Relaxed crystal structures

CsBrO3 (R3m), relaxed in r2SCAN:
{"group": "R3m", "cell": {"a": 6.513, "c": 8.233}, "sites": [["Cs", "3a", 0, 0, 0], ["Br", "3a", 0, 0, 0.468], ["O", "9b", 0.1344, 0.8656, 0.3848]]}

NaBrO4 (I41/a), relaxed in r2SCAN:
{"group": "I4_1/a", "origin": 2, "cell": {"a": 5.118, "c": 12.286}, "sites": [["Na", "4b", 0, 0.25, 0.625], ["Br", "4a", 0, 0.25, 0.125], ["O", "16f", 0.1262, 0.0181, 0.1982]]}

Sr(BrO3)2 (Fdd2), relaxed in r2SCAN:
{"group": "Fdd2", "cell": {"a": 12.868, "b": 12, "c": 7.571}, "sites": [["Sr", "8a", 0, 0, 0], ["Br", "16b", 0.9818, 0.1926, 0.4431], ["O", "16b", 0.0583, 0.2959, 0.3728], ["O", "16b", 0.9555, 0.1223, 0.2614], ["O", "16b", 0.8721, 0.2601, 0.4832]]}

Ca(BrO3)2 (Fdd2), relaxed in r2SCAN:
{"group": "Fdd2", "cell": {"a": 12.351, "b": 11.851, "c": 7.249}, "sites": [["Ca", "8a", 0, 0, 0], ["Br", "16b", 0.9829, 0.1907, 0.4443], ["O", "16b", 0.0572, 0.2997, 0.37], ["O", "16b", 0.9596, 0.1195, 0.2526], ["O", "16b", 0.8642, 0.2505, 0.4832]]}

Mg(BrO3)2 (P21), relaxed in r2SCAN:
{"group": "P2_1", "cell": {"a": 5.291, "b": 5.473, "c": 10.448, "beta": 120.12}, "sites": [["Mg", "2a", 0.0127, 0.114, 0.7441], ["Br", "2a", 0.6981, -0.0032, 0.934], ["Br", "2a", 0.6233, -0.0248, 0.3971], ["O", "2a", 0.3662, 0.884, 0.8771], ["O", "2a", 0.9163, 0.825, 0.0776], ["O", "2a", 0.7701, 0.8954, 0.8053], ["O", "2a", 0.3488, 0.8279, 0.3972], ["O", "2a", 0.9082, 0.9012, 0.5605], ["O", "2a", 0.6819, 0.8253, 0.2765]]}

Mg(BrO3)2 (P21/c), relaxed in r2SCAN:
{"group": "P2_1/c", "cell": {"a": 5.157, "b": 6.359, "c": 9.697, "beta": 123.78}, "sites": [["Mg", "2a", 0, 0, 0], ["Br", "4e", 0.779, 0.9623, 0.2613], ["O", "4e", 0.423, 0.9103, 0.2139], ["O", "4e", 1.0076, 0.7985, 0.4148], ["O", "4e", 0.7823, 0.8626, 0.1033]]}

Mg(BrO3)2 (Fdd2), relaxed in r2SCAN:
{"group": "Fdd2", "cell": {"a": 15.189, "b": 10.283, "c": 6.279}, "sites": [["Mg", "8a", 0, 0, 0], ["Br", "16b", 0.9488, 0.1715, 0.4693], ["O", "16b", 0.0071, 0.2971, 0.3837], ["O", "16b", 0.9245, 0.0869, 0.2518], ["O", "16b", 0.8541, 0.2462, 0.5291]]}

Ca2O3(BrO3)3 (P1), relaxed in r2SCAN:
{"group": "P1", "cell": {"a": 6.697, "b": 7.147, "c": 7.788, "alpha": 53.07, "beta": 56.78, "gamma": 75.37}, "sites": [["Ca", "1a", 0, 0, 0], ["Ca", "1a", 0.2497, 0.2383, 0.3006], ["Br", "1a", 0.3057, 0.6774, 0.3707], ["Br", "1a", 0.9003, 0.4969, 0.0304], ["Br", "1a", 0.5405, 0.7992, 0.6753], ["O", "1a", 0.2714, 0.7789, 0.1336], ["O", "1a", 0.1383, 0.4164, 0.5881], ["O", "1a", 0.1458, 0.8401, 0.4769], ["O", "1a", 0.9893, 0.2263, 0.1533], ["O", "1a", 0.6158, 0.447, 0.132], ["O", "1a", 0.889, 0.5775, 0.1949], ["O", "1a", 0.3413, 0.9969, 0.6483], ["O", "1a", 0.372, 0.5439, 0.8745], ["O", "1a", 0.6737, 0.8208, 0.4134], ["O", "1a", 0.6158, 0.1148, 0.0151], ["O", "1a", 0.8741, 0.0647, 0.7152], ["O", "1a", 0.6818, 0.1728, 0.7907]]}

CaO3(BrO3) (Cc), relaxed in r2SCAN:
{"group": "Cc", "cell": {"a": 7.245, "b": 11.031, "c": 7.058, "beta": 121.92}, "sites": [["Ca", "4a", 0, 0.8627, 0], ["Br", "4a", 0.527, 0.69, 0.0185], ["O", "4a", 0.5113, 0.5685, 0.8676], ["O", "4a", 0.716, 0.7753, 0.0241], ["O", "4a", 0.6493, 0.6317, 0.2724], ["O", "4a", 0.6684, 0.1547, 0.1129], ["O", "4a", 0.3859, 0.1501, 0.7711], ["O", "4a", 0.5253, 0.0823, 0.9456]]}

Ca2O3(BrO3)3 (P1), relaxed in PBEsol:
{"group": "P1", "cell": {"a": 6.734, "b": 7.122, "c": 7.748, "alpha": 53.49, "beta": 56.37, "gamma": 75.89}, "sites": [["Ca", "1a", 0, 0, 0], ["Ca", "1a", 0.2593, 0.234, 0.2986], ["Br", "1a", 0.3155, 0.6851, 0.354], ["Br", "1a", 0.9068, 0.5011, 0.0222], ["Br", "1a", 0.5363, 0.7972, 0.6789], ["O", "1a", 0.2796, 0.7925, 0.1149], ["O", "1a", 0.1528, 0.4179, 0.5696], ["O", "1a", 0.1492, 0.839, 0.4743], ["O", "1a", 0.981, 0.2248, 0.1584], ["O", "1a", 0.6245, 0.4613, 0.1058], ["O", "1a", 0.8793, 0.5858, 0.1926], ["O", "1a", 0.342, 0.9986, 0.6441], ["O", "1a", 0.3613, 0.5406, 0.8821], ["O", "1a", 0.6753, 0.8121, 0.4163], ["O", "1a", 0.618, 0.1117, 0.0171], ["O", "1a", 0.8836, 0.0675, 0.7111], ["O", "1a", 0.6902, 0.1728, 0.7877]]}
